Relaxed structures: P63/mmc Ho(10-10) on Fm-3m NaCl(100)

3 cells of Ho(10-10) on 4 of NaCl(100), with [0001] along [001]; the film is strained by +3.0% and +0.1% in the plane and −1.0% along its normal. The learned potential PET-MAD placed the film on the substrate, for up to three pairs of terminations. DFT then relaxed up to 6 Å on each side of the interface, with the rest of the substrate held and the rest of the film rigid, and the same atoms of each slab alone.

The interface (Cl28Ho24Na28), relaxed in r2SCAN+rVV10:
80
Lattice="3.9255 3.9255 0 -7.8509 7.8509 0 0 0 43.2" pbc="T T F"
Cl -1.96 1.96 6.692
Cl -5.885 5.886 6.692
Cl -1.96 5.886 6.692
Cl -5.885 9.811 6.692
Na -3.922 3.924 6.798
Na 0.003 3.925 6.798
Na -7.848 7.85 6.798
Na -3.922 7.85 6.798
Na -1.952 1.968 9.505
Cl -3.923 3.925 9.537
Cl 0.002 3.925 9.537
Na -5.877 5.893 9.505
Na -1.952 5.893 9.505
Cl -7.848 7.85 9.537
Cl -3.923 7.85 9.537
Na -5.877 9.819 9.505
Na 0 0 12.304
Cl -1.963 1.963 12.304
Cl 1.963 1.963 12.304
Na -3.926 3.926 12.304
Na 0 3.926 12.304
Cl -5.888 5.888 12.304
Cl -1.963 5.888 12.304
Na -3.925 7.851 12.304
Cl 0 0 15.079
Na -1.963 1.963 15.079
Na 1.963 1.963 15.079
Cl -3.925 3.925 15.079
Cl 0 3.926 15.079
Na -5.888 5.888 15.079
Na -1.963 5.888 15.079
Cl -3.925 7.851 15.079
Na 0 0 17.855
Cl -1.963 1.963 17.855
Cl 1.963 1.963 17.855
Na -3.926 3.926 17.855
Na 0 3.926 17.855
Cl -5.888 5.888 17.855
Cl -1.963 5.888 17.855
Na -3.925 7.851 17.855
Na -1.902 2.024 20.642
Na -5.823 5.948 20.643
Na -5.947 9.752 20.596
Cl 0.048 3.992 20.65
Na -2.013 5.836 20.7
Cl -0.042 7.808 20.679
Cl -3.855 7.899 20.653
Cl -3.986 11.713 20.656
Cl 1.73 1.729 23.331
Cl -1.782 2.217 23.417
Na 0.287 4.118 23.419
Cl -5.624 6.07 23.418
Na -3.724 8.14 23.426
Na 3.673 3.672 23.494
Na -0.198 7.649 23.491
Cl -2.149 5.692 23.691
Ho 1.22 1.222 26.13
Ho -1.646 3.632 26.14
Ho -4.227 6.207 26.14
Ho 1.747 4.344 27.23
Ho -0.933 6.922 27.243
Ho -3.511 9.599 27.232
Ho -0.236 2.379 29.112
Ho -2.874 4.98 29.108
Ho -5.476 7.618 29.113
Ho 3.034 3.038 30.165
Ho 0.406 5.644 30.153
Ho -2.211 8.26 30.154
Ho 1.065 1.069 32.262
Ho -1.552 3.686 32.262
Ho -4.169 6.303 32.262
Ho 1.719 4.341 33.297
Ho -0.898 6.958 33.297
Ho -3.515 9.575 33.297
Ho -0.245 2.38 35.291
Ho -2.862 4.997 35.291
Ho -5.479 7.614 35.291
Ho 3.03 3.033 36.343
Ho 0.414 5.65 36.343
Ho -2.203 8.267 36.343

The strained slab of P63/mmc Ho(10-10) alone (Ho24), relaxed in r2SCAN+rVV10:
24
Lattice="3.9255 3.9255 0 -7.8509 7.8509 0 0 0 24" pbc="T T F"
Ho 1.08 1.081 7.001
Ho -1.537 3.698 7.001
Ho -4.154 6.315 7.001
Ho 1.734 4.352 8.052
Ho -0.883 6.97 8.052
Ho -3.5 9.586 8.052
Ho -0.228 2.39 9.923
Ho -2.845 5.007 9.924
Ho -5.462 7.624 9.924
Ho 3.043 3.044 10.974
Ho 0.426 5.661 10.974
Ho -2.191 8.278 10.974
Ho 1.079 1.083 13.094
Ho -1.538 3.7 13.094
Ho -4.155 6.317 13.094
Ho 1.733 4.355 14.13
Ho -0.884 6.972 14.13
Ho -3.501 9.589 14.13
Ho -0.231 2.394 16.124
Ho -2.848 5.011 16.124
Ho -5.465 7.628 16.124
Ho 3.045 3.048 17.176
Ho 0.428 5.665 17.176
Ho -2.189 8.282 17.176
